Relaxed crystal structures

LiYPb (P-6m2), relaxed in r2SCAN:
{"group": "P-6m2", "cell": {"a": 4.719, "c": 11.204}, "sites": [["Li", "1a", 0, 0, 0], ["Li", "2h", "1/3", "2/3", 0.309], ["Y", "1f", "2/3", "1/3", 0.5], ["Y", "2i", "2/3", "1/3", 0.1638], ["Pb", "1c", "1/3", "2/3", 0], ["Pb", "2g", 0, 0, 0.3266]]}

Li3B2C4 (P-6m2), relaxed in r2SCAN:
{"group": "P-6m2", "cell": {"a": 2.681, "c": 10.512}, "sites": [["C", "1a", 0, 0, 0], ["C", "1c", "1/3", "2/3", 0], ["Li", "1f", "2/3", "1/3", 0.5], ["Li", "2i", "2/3", "1/3", 0.1778], ["B", "2g", 0, 0, 0.3338], ["C", "2h", "1/3", "2/3", 0.3325]]}

Li5B2H2 (P-6m2), relaxed in r2SCAN:
{"group": "P-6m2", "cell": {"a": 2.961, "c": 13.711}, "sites": [["B", "1a", 0, 0, 0], ["B", "1c", "1/3", "2/3", 0], ["Li", "1f", "2/3", "1/3", 0.5], ["Li", "2i", "2/3", "1/3", 0.1087], ["Li", "2g", 0, 0, 0.3224], ["H", "2h", "1/3", "2/3", 0.4045]]}

Li4C2H3 (P-6m2), relaxed in r2SCAN:
{"group": "P-6m2", "cell": {"a": 2.629, "c": 10.57}, "sites": [["C", "1a", 0, 0, 0], ["C", "1c", "1/3", "2/3", 0], ["H", "1f", "2/3", "1/3", 0.5], ["Li", "2i", "2/3", "1/3", 0.1671], ["H", "2g", 0, 0, 0.2766], ["Li", "2h", "1/3", "2/3", 0.3862]]}

Li3TiB4H (P-6m2), relaxed in r2SCAN:
{"group": "P-6m2", "cell": {"a": 3.038, "c": 11.679}, "sites": [["Li", "1a", 0, 0, 0], ["H", "1c", "1/3", "2/3", 0], ["Ti", "1f", "2/3", "1/3", 0.5], ["Li", "2i", "2/3", "1/3", 0.2428], ["B", "2g", 0, 0, 0.3651], ["B", "2h", "1/3", "2/3", 0.3654]]}

Li3ZrB4H (P-6m2), relaxed in r2SCAN:
{"group": "P-6m2", "cell": {"a": 3.126, "c": 11.915}, "sites": [["Li", "1a", 0, 0, 0], ["H", "1c", "1/3", "2/3", 0], ["Zr", "1f", "2/3", "1/3", 0.5], ["Li", "2i", "2/3", "1/3", 0.2374], ["B", "2g", 0, 0, 0.3518], ["B", "2h", "1/3", "2/3", 0.3522]]}

Li6B2H (P-6m2), relaxed in r2SCAN:
{"group": "P-6m2", "cell": {"a": 2.988, "c": 16.458}, "sites": [["B", "1a", 0, 0, 0], ["B", "1c", "1/3", "2/3", 0], ["H", "1f", "2/3", "1/3", 0.5], ["Li", "2i", "2/3", "1/3", 0.0895], ["Li", "2g", 0, 0, 0.2636], ["Li", "2h", "1/3", "2/3", 0.4227]]}

Li6B2H (P-6m2), relaxed in PBE:
{"group": "P-6m2", "cell": {"a": 2.984, "c": 16.281}, "sites": [["B", "1a", 0, 0, 0], ["B", "1c", "1/3", "2/3", 0], ["H", "1f", "2/3", "1/3", 0.5], ["Li", "2i", "2/3", "1/3", 0.0902], ["Li", "2g", 0, 0, 0.2631], ["Li", "2h", "1/3", "2/3", 0.4217]]}

Li7BeB (P-6m2), relaxed in r2SCAN:
{"group": "P-6m2", "cell": {"a": 3.362, "c": 16.417}, "sites": [["Be", "1a", 0, 0, 0], ["B", "1c", "1/3", "2/3", 0], ["Li", "1f", "2/3", "1/3", 0.5], ["Li", "2i", "2/3", "1/3", 0.0784], ["Li", "2g", 0, 0, 0.21], ["Li", "2h", "1/3", "2/3", 0.3535]]}

Li5BCH2 (P-6m2), relaxed in r2SCAN:
{"group": "P-6m2", "cell": {"a": 2.775, "c": 13.463}, "sites": [["B", "1a", 0, 0, 0], ["C", "1c", "1/3", "2/3", 0], ["Li", "1f", "2/3", "1/3", 0.5], ["Li", "2i", "2/3", "1/3", 0.1259], ["H", "2g", 0, 0, 0.2212], ["Li", "2h", "1/3", "2/3", 0.3021]]}

Li5BCH2 (P-3m1), relaxed in r2SCAN:
{"group": "P-3m1", "cell": {"a": 2.778, "c": 26.727}, "sites": [["Li", "1a", 0, 0, 0], ["B", "2d", "1/3", "2/3", 0.0655], ["C", "2d", "1/3", "2/3", 0.9343], ["Li", "2c", 0, 0, 0.1288], ["H", "2d", "1/3", "2/3", 0.1759], ["Li", "2d", "1/3", "2/3", 0.7833], ["H", "2c", 0, 0, 0.2636], ["Li", "2d", "1/3", "2/3", 0.3042], ["Li", "2d", "1/3", "2/3", 0.5963], ["Li", "1b", 0, 0, 0.5]]}
